Relaxed structures from a DFT study of CO adsorbed on Ir(211) precovered with 3.7 O per nm²

They can include metastable forms and reference structures, such as a clean host or a free molecule. Learned potentials proposed many of the starting structures, and made any amorphous part.

A slab (CIr72O5), relaxed in rev-vdW-DF2 with the first 36 atoms held:
78
Lattice="10.5678 0 0 -2.1136 10.3543 0 0 0 25" pbc="T T F"
Ir 9.511 0.863 6
Ir 7.397 2.589 6
Ir 5.284 4.314 6
Ir 3.17 6.04 6
Ir 1.057 7.766 6
Ir -1.057 9.492 6
Ir 3.523 0 6.788
Ir 1.409 1.726 6.788
Ir -0.705 3.451 6.788
Ir 7.75 5.177 6.788
Ir 5.636 6.903 6.788
Ir 3.523 8.629 6.788
Ir 5.988 0.863 7.575
Ir 3.875 2.589 7.575
Ir 1.761 4.314 7.575
Ir -0.352 6.04 7.575
Ir 8.102 7.766 7.575
Ir 5.988 9.492 7.575
Ir 0 0 8.363
Ir 8.454 1.726 8.363
Ir 6.341 3.451 8.363
Ir 4.227 5.177 8.363
Ir 2.114 6.903 8.363
Ir 0 8.629 8.363
Ir 2.466 0.863 9.151
Ir 0.352 2.589 9.151
Ir 8.806 4.314 9.151
Ir 6.693 6.04 9.151
Ir 4.579 7.766 9.151
Ir 2.466 9.492 9.151
Ir 7.045 0 9.938
Ir 4.932 1.726 9.938
Ir 2.818 3.451 9.938
Ir 0.705 5.177 9.938
Ir -1.409 6.903 9.938
Ir 7.045 8.629 9.938
Ir 9.496 0.844 10.715
Ir 7.385 2.574 10.71
Ir 5.268 4.296 10.715
Ir 3.152 6.015 10.699
Ir 1.048 7.755 10.705
Ir -1.078 9.469 10.699
Ir 1.393 1.709 11.464
Ir 9.837 3.437 11.494
Ir 7.741 5.149 11.494
Ir 5.624 6.883 11.464
Ir 3.505 8.606 11.46
Ir 1.39 10.332 11.46
Ir -0.347 6.046 12.248
Ir 5.985 0.859 12.287
Ir 3.894 2.591 12.281
Ir 1.768 4.334 12.289
Ir 8.12 7.776 12.289
Ir 5.987 9.511 12.281
Ir 0.026 0.011 13.102
Ir 8.465 1.701 13.082
Ir 6.315 3.457 13.082
Ir 4.233 5.205 13.102
Ir 2.128 6.91 13.112
Ir 0.004 8.644 13.112
Ir 2.461 0.831 13.764
Ir 0.399 2.614 13.784
Ir 6.708 6.09 13.784
Ir 4.549 7.755 13.764
Ir 2.438 9.457 13.762
Ir 8.747 4.242 13.97
Ir 6.992 0.026 14.648
Ir 4.968 1.679 14.648
Ir 2.756 3.439 14.581
Ir 0.788 5.114 14.61
Ir 9.08 6.972 14.61
Ir 7.046 8.565 14.581
C 8.38 3.796 15.736
O -0.125 6.319 15.779
O 3.974 2.9 15.892
O 6.274 9.651 15.892
O 6.099 0.999 16.066
O 8.15 3.518 16.829

A slab (CIr72O5), relaxed in rev-vdW-DF2 with the first 36 atoms held:
78
Lattice="10.5678 0 0 -2.1136 10.3543 0 0 0 25" pbc="T T F"
Ir 9.511 0.863 6
Ir 7.397 2.589 6
Ir 5.284 4.314 6
Ir 3.17 6.04 6
Ir 1.057 7.766 6
Ir -1.057 9.492 6
Ir 3.523 0 6.788
Ir 1.409 1.726 6.788
Ir -0.705 3.451 6.788
Ir 7.75 5.177 6.788
Ir 5.636 6.903 6.788
Ir 3.523 8.629 6.788
Ir 5.988 0.863 7.575
Ir 3.875 2.589 7.575
Ir 1.761 4.314 7.575
Ir -0.352 6.04 7.575
Ir 8.102 7.766 7.575
Ir 5.988 9.492 7.575
Ir 0 0 8.363
Ir 8.454 1.726 8.363
Ir 6.341 3.451 8.363
Ir 4.227 5.177 8.363
Ir 2.114 6.903 8.363
Ir 0 8.629 8.363
Ir 2.466 0.863 9.151
Ir 0.352 2.589 9.151
Ir 8.806 4.314 9.151
Ir 6.693 6.04 9.151
Ir 4.579 7.766 9.151
Ir 2.466 9.492 9.151
Ir 7.045 0 9.938
Ir 4.932 1.726 9.938
Ir 2.818 3.451 9.938
Ir 0.705 5.177 9.938
Ir -1.409 6.903 9.938
Ir 7.045 8.629 9.938
Ir 9.505 0.851 10.709
Ir 7.384 2.57 10.704
Ir 5.265 4.3 10.714
Ir 3.155 6.018 10.704
Ir 1.044 7.747 10.71
Ir -1.077 9.47 10.699
Ir 1.398 1.704 11.462
Ir 9.847 3.429 11.469
Ir 7.729 5.161 11.472
Ir 5.609 6.895 11.484
Ir 3.517 8.602 11.486
Ir 1.4 10.332 11.461
Ir 5.992 0.858 12.287
Ir 3.899 2.595 12.285
Ir 1.77 4.328 12.293
Ir -0.342 6.053 12.254
Ir 8.112 7.786 12.29
Ir 5.983 9.504 12.28
Ir 0.02 0.015 13.099
Ir 8.463 1.724 13.113
Ir 6.343 3.464 13.11
Ir 4.239 5.178 13.077
Ir 2.104 6.912 13.083
Ir 0.001 8.654 13.114
Ir 2.465 0.835 13.764
Ir 0.366 2.619 13.779
Ir 8.778 4.28 13.762
Ir 6.751 6.063 13.783
Ir 2.423 9.482 13.765
Ir 4.519 7.721 13.964
Ir 7.029 0.09 14.643
Ir 2.73 3.431 14.587
Ir 0.747 5.088 14.616
Ir 9.087 6.939 14.612
Ir 7.083 8.573 14.582
Ir 4.973 1.693 14.653
C 4.134 7.252 15.722
O -0.152 6.276 15.811
O 3.964 2.908 15.891
O 6.334 9.708 15.865
O 6.098 1.012 16.074
O 3.895 6.958 16.809

A slab (CIr72O5), relaxed in rev-vdW-DF2 with the first 36 atoms held:
78
Lattice="10.5678 0 0 -2.1136 10.3543 0 0 0 25" pbc="T T F"
Ir 9.511 0.863 6
Ir 7.397 2.589 6
Ir 5.284 4.314 6
Ir 3.17 6.04 6
Ir 1.057 7.766 6
Ir -1.057 9.492 6
Ir 3.523 0 6.788
Ir 1.409 1.726 6.788
Ir -0.705 3.451 6.788
Ir 7.75 5.177 6.788
Ir 5.636 6.903 6.788
Ir 3.523 8.629 6.788
Ir 5.988 0.863 7.575
Ir 3.875 2.589 7.575
Ir 1.761 4.314 7.575
Ir -0.352 6.04 7.575
Ir 8.102 7.766 7.575
Ir 5.988 9.492 7.575
Ir 0 0 8.363
Ir 8.454 1.726 8.363
Ir 6.341 3.451 8.363
Ir 4.227 5.177 8.363
Ir 2.114 6.903 8.363
Ir 0 8.629 8.363
Ir 2.466 0.863 9.151
Ir 0.352 2.589 9.151
Ir 8.806 4.314 9.151
Ir 6.693 6.04 9.151
Ir 4.579 7.766 9.151
Ir 2.466 9.492 9.151
Ir 7.045 0 9.938
Ir 4.932 1.726 9.938
Ir 2.818 3.451 9.938
Ir 0.705 5.177 9.938
Ir -1.409 6.903 9.938
Ir 7.045 8.629 9.938
Ir 9.496 0.844 10.707
Ir 7.377 2.566 10.705
Ir 5.271 4.294 10.711
Ir 3.153 6.018 10.705
Ir 1.036 7.746 10.715
Ir -1.077 9.466 10.702
Ir 1.394 1.704 11.46
Ir 9.848 3.431 11.464
Ir 7.737 5.157 11.467
Ir 5.617 6.88 11.469
Ir 3.504 8.613 11.47
Ir 1.395 10.339 11.465
Ir 6.003 0.879 12.311
Ir 3.878 2.603 12.279
Ir 1.76 4.317 12.293
Ir -0.335 6.047 12.29
Ir 8.12 7.781 12.288
Ir 5.996 9.504 12.26
Ir 0.01 0.006 13.107
Ir 8.464 1.745 13.108
Ir 6.357 3.466 13.101
Ir 4.232 5.167 13.103
Ir 2.113 6.921 13.113
Ir 0.014 8.657 13.11
Ir 2.433 0.848 13.763
Ir 0.333 2.562 13.759
Ir 8.802 4.29 13.767
Ir 6.717 6.074 13.778
Ir 4.544 7.719 13.759
Ir 2.484 9.509 13.784
Ir 7.013 0.014 14.647
Ir 4.95 1.699 14.642
Ir 0.752 5.118 14.629
Ir 9.056 6.919 14.598
Ir 7.038 8.546 14.591
Ir 2.782 3.444 14.666
O -0.245 6.361 15.848
O 6.255 9.621 15.907
C 6.443 1.365 16.044
O 4.043 2.765 15.966
O 1.852 4.441 16.059
O 6.759 1.79 17.086

A slab (CIr72O5), relaxed in rev-vdW-DF2 with the first 36 atoms held:
78
Lattice="10.5678 0 0 -2.1136 10.3543 0 0 0 25" pbc="T T F"
Ir 9.511 0.863 6
Ir 7.397 2.589 6
Ir 5.284 4.314 6
Ir 3.17 6.04 6
Ir 1.057 7.766 6
Ir -1.057 9.492 6
Ir 3.523 0 6.788
Ir 1.409 1.726 6.788
Ir -0.705 3.451 6.788
Ir 7.75 5.177 6.788
Ir 5.636 6.903 6.788
Ir 3.523 8.629 6.788
Ir 5.988 0.863 7.575
Ir 3.875 2.589 7.575
Ir 1.761 4.314 7.575
Ir -0.352 6.04 7.575
Ir 8.102 7.766 7.575
Ir 5.988 9.492 7.575
Ir 0 0 8.363
Ir 8.454 1.726 8.363
Ir 6.341 3.451 8.363
Ir 4.227 5.177 8.363
Ir 2.114 6.903 8.363
Ir 0 8.629 8.363
Ir 2.466 0.863 9.151
Ir 0.352 2.589 9.151
Ir 8.806 4.314 9.151
Ir 6.693 6.04 9.151
Ir 4.579 7.766 9.151
Ir 2.466 9.492 9.151
Ir 7.045 0 9.938
Ir 4.932 1.726 9.938
Ir 2.818 3.451 9.938
Ir 0.705 5.177 9.938
Ir -1.409 6.903 9.938
Ir 7.045 8.629 9.938
Ir 9.49 0.843 10.706
Ir 7.387 2.569 10.716
Ir 5.265 4.296 10.71
Ir 3.152 6.018 10.703
Ir 1.05 7.751 10.708
Ir -1.078 9.475 10.707
Ir 1.384 1.709 11.466
Ir 9.835 3.443 11.489
Ir 7.743 5.15 11.492
Ir 5.622 6.879 11.465
Ir 3.505 8.609 11.468
Ir 1.392 10.333 11.464
Ir 5.982 0.872 12.284
Ir 3.884 2.588 12.271
Ir 1.765 4.346 12.279
Ir -0.359 6.045 12.28
Ir 8.115 7.761 12.267
Ir 5.998 9.52 12.285
Ir -0.003 0.016 13.104
Ir 8.484 1.713 13.083
Ir 6.32 3.459 13.088
Ir 4.215 5.203 13.104
Ir 2.141 6.914 13.104
Ir 0.001 8.631 13.123
Ir 2.447 0.82 13.758
Ir 0.415 2.63 13.788
Ir 6.656 6.017 13.764
Ir 4.617 7.811 13.783
Ir 2.428 9.479 13.767
Ir 8.743 4.268 13.966
Ir 4.872 1.744 14.639
Ir 2.769 3.428 14.589
Ir 0.764 5.121 14.607
Ir 9.131 6.982 14.636
Ir 6.975 8.611 14.601
Ir 4.95 10.276 14.61
C 8.374 3.799 15.729
O 6.27 1.028 15.886
O -0.016 6.261 15.862
O 3.905 2.846 15.98
O 8.113 8.025 15.985
O 8.152 3.512 16.821
